Relaxed structures from a DFT study of P at the coincidence interface of Cu(111) with β-Si3N4(0001)

They can include metastable forms and reference structures, such as a clean host or a free molecule. Learned potentials proposed many of the starting structures, and made any amorphous part.

A slab (Cu59N32PSi24), relaxed in r2SCAN with the first 23 atoms held:
116
Lattice="7.5849 0 0 -3.7924 6.5687 0 0 0 37.65" pbc="T T F"
N 2.398 0.211 15.464
N 6.218 1.977 15.464
Si 0.215 2.674 15.516
N 0.006 4.386 15.549
N 2.779 4.402 15.464
Si -1.581 5.061 15.516
Si 1.384 5.423 15.516
Si 2.376 1.151 16.909
Si 5.415 1.488 16.909
N 1.024 2.183 16.947
N 3.798 2.197 16.91
Si 3.604 3.951 16.909
N -2.411 4.607 16.947
N 1.406 6.37 16.947
Cu 0.073 2.856 18.585
Cu -1.353 5.094 18.585
Cu 1.298 5.21 18.585
Cu 3.698 0.677 18.944
Cu 5.165 2.87 18.944
Cu 2.532 3.043 18.944
Cu 1.276 0.68 18.962
Cu 6.373 0.77 18.962
Cu 3.747 5.14 18.962
N 0.006 4.386 6.496
N 2.367 0.26 6.712
N 6.191 1.925 6.712
N 2.837 4.405 6.712
Si -0.025 2.71 6.966
Si 1.473 5.197 6.966
Si -1.43 5.251 6.966
Si 2.404 1.184 8.116
Si 5.373 1.495 8.116
Si 3.619 3.911 8.116
N 3.798 2.197 8.156
N 1.031 2.269 8.218
N -2.34 4.557 8.218
N 1.327 6.332 8.218
N 2.35 0.248 9.64
N 6.21 1.917 9.64
N 0.006 4.386 9.644
N 2.835 4.425 9.64
Si 0.184 2.659 9.695
Si -1.579 5.095 9.695
Si 1.413 5.404 9.695
Si 2.412 1.17 11.1
Si 5.38 1.509 11.1
N 1.013 2.192 11.131
N 3.798 2.197 11.111
Si 3.603 3.91 11.1
N -2.397 4.611 11.131
N 1.402 6.355 11.131
N 2.387 0.226 12.563
N 6.211 1.96 12.563
Si 0.203 2.672 12.588
N 0.006 4.386 12.589
N 2.797 4.404 12.563
Si -1.577 5.072 12.588
Si 1.392 5.414 12.588
Si 2.409 1.169 14.017
Si 5.383 1.507 14.017
N 1.01 2.185 14.037
N 3.798 2.197 14.044
Si 3.603 3.913 14.017
N -2.403 4.617 14.037
N 1.41 6.357 14.037
Cu 0.001 4.388 20.644
Cu 5.047 0.001 20.927
Cu -1.22 2.218 20.941
Cu 1.26 2.213 20.927
Cu -2.517 4.385 20.927
Cu 2.488 4.418 20.941
Cu -1.271 6.53 20.939
Cu 0.005 0.007 20.984
Cu 3.794 2.199 20.959
Cu -0.006 1.48 23.007
Cu 2.513 1.463 22.986
Cu 5.059 1.475 22.987
Cu -1.255 3.676 22.958
Cu 1.233 3.675 22.96
Cu 3.776 3.675 22.988
Cu -2.529 5.845 23.016
Cu -0.009 5.832 22.956
Cu 2.514 5.854 23.005
Cu 3.775 0.739 25.024
Cu 2.498 2.941 25.029
Cu 5.042 2.951 25.025
Cu 1.241 0.75 25.067
Cu 6.304 0.745 25.062
Cu -0.02 2.947 25.055
Cu -1.273 5.121 25.077
Cu 1.236 5.13 25.053
Cu 3.777 5.133 25.066
Cu 2.501 0.021 27.123
Cu 5.021 0.023 27.101
Cu 7.565 0.019 27.142
Cu 1.232 2.227 27.118
Cu 3.764 2.213 27.06
Cu 6.289 2.219 27.092
Cu 2.489 4.403 27.107
Cu 5.034 4.406 27.134
Cu -0.006 4.388 27.176
Cu 2.477 1.486 29.114
Cu 5.019 1.489 29.112
Cu 3.745 3.69 29.114
Cu -0.064 1.52 29.151
Cu -1.276 3.684 29.203
Cu -0.031 5.84 29.2
Cu 2.452 5.872 29.152
Cu -2.543 5.857 29.259
Cu 1.238 3.672 29.363
Cu 3.743 0.819 31.108
Cu 6.27 0.767 31.109
Cu 4.954 2.931 31.111
Cu 1.181 0.886 31.155
P 2.612 2.866 31.17
Cu 3.628 5.113 31.153

A slab (Cu60N32PSi24), relaxed in r2SCAN with the first 23 atoms held:
117
Lattice="7.5849 0 0 -3.7924 6.5687 0 0 0 37.65" pbc="T T F"
N 2.398 0.211 15.464
N 6.218 1.977 15.464
Si 0.215 2.674 15.516
N 0.006 4.386 15.549
N 2.779 4.402 15.464
Si -1.581 5.061 15.516
Si 1.384 5.423 15.516
Si 2.376 1.151 16.909
Si 5.415 1.488 16.909
N 1.024 2.183 16.947
N 3.798 2.197 16.91
Si 3.604 3.951 16.909
N -2.411 4.607 16.947
N 1.406 6.37 16.947
Cu 0.073 2.856 18.585
Cu -1.353 5.094 18.585
Cu 1.298 5.21 18.585
Cu 3.698 0.677 18.944
Cu 5.165 2.87 18.944
Cu 2.532 3.043 18.944
Cu 1.276 0.68 18.962
Cu 6.373 0.77 18.962
Cu 3.747 5.14 18.962
N 0.006 4.386 6.497
N 2.367 0.26 6.713
N 6.191 1.925 6.713
N 2.837 4.405 6.713
Si -0.025 2.71 6.967
Si 1.473 5.198 6.967
Si -1.431 5.251 6.967
Si 2.404 1.184 8.116
Si 5.373 1.495 8.116
Si 3.619 3.911 8.116
N 3.798 2.196 8.157
N 1.031 2.269 8.219
N -2.34 4.557 8.219
N 1.327 6.332 8.219
N 2.35 0.248 9.641
N 6.21 1.916 9.641
N 0.006 4.386 9.645
N 2.835 4.425 9.641
Si 0.184 2.659 9.695
Si -1.579 5.095 9.695
Si 1.413 5.404 9.695
Si 2.412 1.17 11.101
Si 5.38 1.509 11.101
N 1.013 2.193 11.132
N 3.798 2.196 11.111
Si 3.603 3.91 11.101
N -2.397 4.61 11.132
N 1.402 6.355 11.132
N 2.387 0.226 12.563
N 6.211 1.96 12.563
Si 0.203 2.672 12.588
N 0.006 4.386 12.589
N 2.797 4.404 12.563
Si -1.577 5.072 12.588
Si 1.392 5.414 12.588
Si 2.409 1.169 14.017
Si 5.383 1.507 14.017
N 1.01 2.185 14.037
N 3.798 2.196 14.044
Si 3.603 3.913 14.017
N -2.403 4.617 14.038
N 1.41 6.357 14.038
Cu 0 4.385 20.648
Cu -1.223 2.214 20.944
Cu 1.259 2.212 20.925
Cu -2.516 4.38 20.928
Cu 2.492 4.415 20.944
Cu -1.269 6.524 20.939
Cu 1.256 6.565 20.931
Cu -0.001 0.006 20.977
Cu 3.793 2.197 20.959
Cu -0.009 1.472 23
Cu 2.514 1.458 22.985
Cu 5.057 1.47 22.996
Cu -1.258 3.669 22.962
Cu 1.235 3.668 22.956
Cu 3.776 3.667 22.994
Cu -2.54 5.841 23.001
Cu -0.009 5.827 22.96
Cu 2.515 5.85 23.014
Cu 3.779 0.735 25.039
Cu -0.014 2.924 25.039
Cu 2.505 2.927 25.037
Cu 5.046 2.938 25.048
Cu -1.288 5.12 25.039
Cu 1.236 0.738 25.056
Cu 6.305 0.738 25.076
Cu 1.243 5.119 25.052
Cu 3.78 5.121 25.075
Cu 2.491 0.023 27.095
Cu 5.037 0.007 27.121
Cu 1.245 2.187 27.104
Cu 3.779 2.206 27.103
Cu 6.306 2.203 27.127
Cu -0.058 4.371 27.063
Cu 2.505 4.397 27.11
Cu 5.039 4.396 27.139
Cu 7.54 0.001 27.169
Cu 1.157 3.674 29.073
Cu -0.07 5.784 29.069
Cu 5.064 1.447 29.153
Cu 0.021 1.5 29.193
Cu 2.552 1.503 29.184
Cu 3.754 3.708 29.155
Cu -2.522 5.883 29.193
Cu -1.338 3.637 29.299
Cu 2.397 5.798 29.34
Cu 4.07 0.322 31.117
Cu 2.286 3.356 31.118
Cu 1.391 0.819 31.235
Cu 6.473 0.844 31.167
Cu 4.721 2.752 31.21
Cu 3.924 5.212 31.168
P 3.044 1.757 32.437

A slab (Cu60N32PSi24), relaxed in r2SCAN with the first 23 atoms held:
117
Lattice="7.5849 0 0 -3.7924 6.5687 0 0 0 37.65" pbc="T T F"
N 2.398 0.211 15.464
N 6.218 1.977 15.464
Si 0.215 2.674 15.516
N 0.006 4.386 15.549
N 2.779 4.402 15.464
Si -1.581 5.061 15.516
Si 1.384 5.423 15.516
Si 2.376 1.151 16.909
Si 5.415 1.488 16.909
N 1.024 2.183 16.947
N 3.798 2.197 16.91
Si 3.604 3.951 16.909
N -2.411 4.607 16.947
N 1.406 6.37 16.947
Cu 0.073 2.856 18.585
Cu -1.353 5.094 18.585
Cu 1.298 5.21 18.585
Cu 3.698 0.677 18.944
Cu 5.165 2.87 18.944
Cu 2.532 3.043 18.944
Cu 1.276 0.68 18.962
Cu 6.373 0.77 18.962
Cu 3.747 5.14 18.962
P 6.395 0.805 5.522
N -0.041 4.634 6.422
N 2.29 0.38 6.707
Si 1.498 5.638 6.676
N -0.969 1.935 6.787
N 2.286 4.091 6.872
Si -1.488 5.358 6.91
Si 0.668 3.167 7.006
N 3.899 2.194 8.084
Si 3.513 3.859 8.124
N -2.461 4.627 8.116
Si 2.467 1.184 8.163
Si 5.513 1.573 8.175
N 1.48 6.425 8.22
N 1.126 2.26 8.373
N 0 4.42 9.547
N 2.401 0.238 9.648
N 2.814 4.41 9.643
Si -1.608 5.094 9.643
Si 1.422 5.444 9.642
N 6.239 2.01 9.685
Si 0.226 2.702 9.743
Si 2.422 1.171 11.114
Si 5.388 1.522 11.116
N 3.804 2.202 11.085
Si 3.601 3.917 11.101
N -2.399 4.623 11.098
N 1.424 6.365 11.109
N 1.03 2.202 11.167
N 2.393 0.226 12.563
N 6.211 1.969 12.573
Si 0.205 2.677 12.609
N 0.01 4.391 12.554
N 2.804 4.411 12.558
Si -1.575 5.075 12.573
Si 1.399 5.422 12.574
Si 2.412 1.168 14.025
Si 5.381 1.507 14.027
N 1.014 2.188 14.043
N 3.798 2.199 14.029
Si 3.605 3.917 14.021
N -2.398 4.618 14.023
N 1.409 6.356 14.027
Cu 0.005 4.387 20.652
Cu -1.214 2.215 20.941
Cu 1.267 2.209 20.926
Cu -2.511 4.383 20.926
Cu 2.494 4.415 20.941
Cu -1.266 6.527 20.941
Cu 1.258 6.567 20.927
Cu 0.005 0.008 20.981
Cu 3.797 2.197 20.958
Cu 0.002 1.477 23.006
Cu 2.522 1.46 22.987
Cu 5.067 1.47 22.989
Cu -1.25 3.669 22.96
Cu 1.245 3.669 22.956
Cu 3.783 3.669 22.988
Cu -2.527 5.843 23.007
Cu -0.001 5.831 22.959
Cu 2.521 5.849 23.005
Cu 3.792 0.736 25.037
Cu -0.002 2.936 25.05
Cu 2.516 2.93 25.035
Cu 5.054 2.937 25.036
Cu 1.254 5.12 25.049
Cu 1.255 0.741 25.062
Cu 6.319 0.736 25.062
Cu -1.265 5.116 25.051
Cu 3.79 5.124 25.061
Cu 2.52 0.011 27.103
Cu 5.048 0.01 27.11
Cu 7.575 0.012 27.141
Cu -1.271 2.204 27.1
Cu 1.253 2.205 27.111
Cu 3.783 2.201 27.096
Cu -2.534 4.394 27.112
Cu -0.009 4.391 27.124
Cu 2.517 4.393 27.1
Cu 2.498 1.464 29.137
Cu 5.061 1.465 29.137
Cu 3.777 3.683 29.137
Cu -0.015 1.511 29.185
Cu -1.262 3.673 29.186
Cu 1.235 3.675 29.188
Cu -2.511 5.838 29.184
Cu -0.015 5.835 29.186
Cu 2.483 5.833 29.186
Cu 1.248 0.744 31.134
Cu 6.309 0.741 31.135
Cu 3.78 0.785 31.123
Cu 2.554 2.911 31.123
Cu 5.006 2.911 31.122
Cu 3.782 5.125 31.135

A slab (Cu59N32PSi24), relaxed in r2SCAN with the first 23 atoms held:
116
Lattice="7.5849 0 0 -3.7924 6.5687 0 0 0 37.65" pbc="T T F"
N 2.398 0.211 15.464
N 6.218 1.977 15.464
Si 0.215 2.674 15.516
N 0.006 4.386 15.549
N 2.779 4.402 15.464
Si -1.581 5.061 15.516
Si 1.384 5.423 15.516
Si 2.376 1.151 16.909
Si 5.415 1.488 16.909
N 1.024 2.183 16.947
N 3.798 2.197 16.91
Si 3.604 3.951 16.909
N -2.411 4.607 16.947
N 1.406 6.37 16.947
Cu 0.073 2.856 18.585
Cu -1.353 5.094 18.585
Cu 1.298 5.21 18.585
Cu 3.698 0.677 18.944
Cu 5.165 2.87 18.944
Cu 2.532 3.043 18.944
Cu 1.276 0.68 18.962
Cu 6.373 0.77 18.962
Cu 3.747 5.14 18.962
N 0.006 4.386 6.497
N 2.366 0.26 6.713
N 6.191 1.925 6.713
N 2.837 4.405 6.713
Si -0.025 2.71 6.967
Si 1.473 5.198 6.967
Si -1.43 5.251 6.967
Si 2.403 1.184 8.117
Si 5.373 1.495 8.117
Si 3.619 3.911 8.117
N 3.798 2.197 8.158
N 1.031 2.269 8.219
N -2.34 4.557 8.219
N 1.327 6.332 8.219
N 2.35 0.248 9.641
N 6.21 1.916 9.641
N 0.006 4.386 9.645
N 2.835 4.426 9.641
Si 0.184 2.659 9.696
Si -1.579 5.095 9.695
Si 1.413 5.404 9.696
Si 2.412 1.171 11.101
Si 5.38 1.509 11.101
N 1.013 2.193 11.132
N 3.798 2.197 11.112
Si 3.603 3.911 11.101
N -2.397 4.61 11.132
N 1.402 6.355 11.132
N 2.387 0.226 12.563
N 6.211 1.96 12.564
Si 0.203 2.672 12.588
N 0.006 4.386 12.59
N 2.797 4.404 12.564
Si -1.577 5.072 12.588
Si 1.392 5.414 12.588
Si 2.41 1.169 14.017
Si 5.383 1.508 14.017
N 1.011 2.185 14.038
N 3.798 2.197 14.043
Si 3.603 3.913 14.017
N -2.403 4.617 14.038
N 1.41 6.357 14.038
Cu 0 4.39 20.649
Cu 5.049 0.003 20.926
Cu -1.219 2.217 20.939
Cu 1.262 2.213 20.926
Cu -2.516 4.387 20.927
Cu 2.49 4.418 20.94
Cu -1.271 6.531 20.94
Cu 0.004 0.008 20.983
Cu 3.793 2.2 20.958
Cu -0.004 1.481 23.006
Cu 2.514 1.465 22.988
Cu 5.062 1.476 22.988
Cu -1.256 3.675 22.954
Cu 1.238 3.674 22.956
Cu 3.777 3.678 22.99
Cu -2.534 5.85 23.02
Cu -0.007 5.837 22.953
Cu 2.516 5.855 23.004
Cu 3.778 0.747 25.028
Cu -0.018 2.947 25.046
Cu 2.501 2.942 25.041
Cu 5.04 2.95 25.028
Cu -1.28 5.128 25.046
Cu 1.239 5.135 25.044
Cu 6.305 0.748 25.063
Cu 1.236 0.763 25.081
Cu 3.766 5.136 25.081
Cu 2.515 0.019 27.095
Cu 5.039 0.032 27.11
Cu 1.239 2.234 27.138
Cu 3.791 2.203 27.082
Cu 6.296 2.209 27.098
Cu -2.538 4.402 27.105
Cu -0.033 4.41 27.102
Cu 2.491 4.401 27.123
Cu 7.56 0.026 27.164
Cu 2.517 1.427 29.117
P 1.15 3.733 29.149
Cu 3.821 3.695 29.115
Cu -0.002 1.528 29.227
Cu 5.065 1.47 29.152
Cu -1.255 3.676 29.23
Cu -2.52 5.847 29.179
Cu -0.013 5.835 29.231
Cu 2.476 5.821 29.228
Cu 2.421 2.994 30.991
Cu 3.744 0.856 31.146
Cu 4.939 2.925 31.143
Cu 1.271 0.706 31.163
Cu 6.299 0.757 31.156
Cu 3.826 5.137 31.163
